Relaxed surfaces of Cu (Fm-3m)

Miller indices refer to the conventional cell with roughly a = 3.6 Å. A slab's termination, or an adsorbate's site, needn't be the most stable one. Unless it was free, the lattice is the bulk crystal's, which may come from another functional.

A (111) slab (Cu4), relaxed in r2SCAN:
4
Lattice="2.5291 0 0 -1.2645 2.1902 0 0 0 20.3349" pbc="T T F"
Cu 0 0 7.108
Cu 0 1.46 9.139
Cu 1.265 0.73 11.196
Cu 0 0 13.227

A (111) slab with H added as an adsorbate (Cu16H), relaxed in r2SCAN with the first 8 atoms held:
17
Lattice="5.0581 0 0 -2.5291 4.3805 0 0 0 20.3349" pbc="T T F"
Cu 0 0 5.858
Cu 2.529 0 5.858
Cu -1.265 2.19 5.858
Cu 1.265 2.19 5.858
Cu 0 1.46 7.889
Cu 2.529 1.46 7.889
Cu -1.265 3.65 7.889
Cu 1.265 3.65 7.889
Cu 1.264 0.73 9.908
Cu 3.794 0.73 9.908
Cu 0 2.92 9.908
Cu 2.529 2.92 9.995
Cu 2.529 0 11.906
Cu 0 0.005 12.003
Cu -1.26 2.188 12.003
Cu 1.26 2.188 12.003
H 0 1.46 12.934

A (111) slab with H added as an adsorbate (Cu16H), relaxed in r2SCAN with the first 8 atoms held:
17
Lattice="5.0581 0 0 -2.5291 4.3805 0 0 0 20.3349" pbc="T T F"
Cu 0 0 5.858
Cu 2.529 0 5.858
Cu -1.265 2.19 5.858
Cu 1.265 2.19 5.858
Cu 0 1.46 7.889
Cu 2.529 1.46 7.889
Cu -1.265 3.65 7.889
Cu 1.265 3.65 7.889
Cu 1.265 0.726 9.944
Cu 3.794 0.73 9.88
Cu -0.004 2.922 9.944
Cu 2.533 2.922 9.944
Cu 1.265 2.19 11.945
Cu 2.535 0.004 11.99
Cu 5.052 0.004 11.99
Cu 3.794 2.183 11.99
H 3.794 0.73 12.931

A (111) slab with H added as an adsorbate (Cu16H), relaxed in r2SCAN with the first 8 atoms held:
17
Lattice="5.0581 0 0 -2.5291 4.3805 0 0 0 20.3349" pbc="T T F"
Cu 0 0 5.858
Cu 2.529 0 5.858
Cu -1.265 2.19 5.858
Cu 1.265 2.19 5.858
Cu 0 1.46 7.889
Cu 2.529 1.46 7.889
Cu -1.265 3.65 7.889
Cu 1.265 3.65 7.889
Cu 1.264 0.73 9.928
Cu 3.794 0.73 9.928
Cu 0 2.92 9.94
Cu 2.529 2.921 9.928
Cu 0 0 11.983
Cu 2.529 0 11.966
Cu -1.264 2.19 11.966
Cu 1.264 2.19 11.966
H 0 0 13.486

A (111) slab with CO added as an adsorbate (CCu16O), relaxed in r2SCAN with the first 8 atoms held:
18
Lattice="5.0581 0 0 -2.5291 4.3805 0 0 0 20.3349" pbc="T T F"
Cu 0 0 5.858
Cu 2.529 0 5.858
Cu -1.265 2.19 5.858
Cu 1.265 2.19 5.858
Cu 0 1.46 7.889
Cu 2.529 1.46 7.889
Cu -1.265 3.65 7.889
Cu 1.265 3.65 7.889
Cu 1.265 0.73 9.883
Cu 3.794 0.723 9.935
Cu 0.006 2.924 9.935
Cu 2.523 2.924 9.935
Cu -1.265 2.19 11.922
Cu 1.265 2.197 12.005
Cu 0.006 4.377 12.005
Cu 2.523 4.377 12.005
C 1.265 0.73 13.411
O 1.265 0.73 14.574

A (111) slab with CO added as an adsorbate (CCu16O), relaxed in r2SCAN with the first 8 atoms held:
18
Lattice="5.0581 0 0 -2.5291 4.3805 0 0 0 20.3349" pbc="T T F"
Cu 0 0 5.858
Cu 2.529 0 5.858
Cu -1.265 2.19 5.858
Cu 1.265 2.19 5.858
Cu 0 1.46 7.889
Cu 2.529 1.46 7.889
Cu -1.265 3.65 7.889
Cu 1.265 3.65 7.889
Cu 3.793 0.725 9.91
Cu 0.004 2.922 9.911
Cu 2.525 2.922 9.91
Cu 1.264 0.73 9.992
Cu 3.791 2.189 11.906
Cu 0 0 12.028
Cu 2.524 0.001 12.026
Cu 1.263 2.186 12.026
C 1.264 3.65 13.434
O 1.261 3.648 14.598

A (111) slab with CO added as an adsorbate (CCu16O), relaxed in r2SCAN with the first 8 atoms held:
18
Lattice="5.0581 0 0 -2.5291 4.3805 0 0 0 20.3349" pbc="T T F"
Cu 0 0 5.858
Cu 2.529 0 5.858
Cu -1.265 2.19 5.858
Cu 1.265 2.19 5.858
Cu 0 1.46 7.889
Cu 2.529 1.46 7.889
Cu -1.265 3.65 7.889
Cu 1.265 3.65 7.889
Cu 1.249 0.725 9.933
Cu 3.803 0.725 9.931
Cu -0.002 2.922 9.914
Cu 2.527 2.938 9.935
Cu -1.266 2.197 11.925
Cu 1.26 2.195 11.925
Cu -0.005 4.378 11.924
Cu 5.054 0.004 12.066
C -0.051 0.09 13.897
O -0.084 0.148 15.036
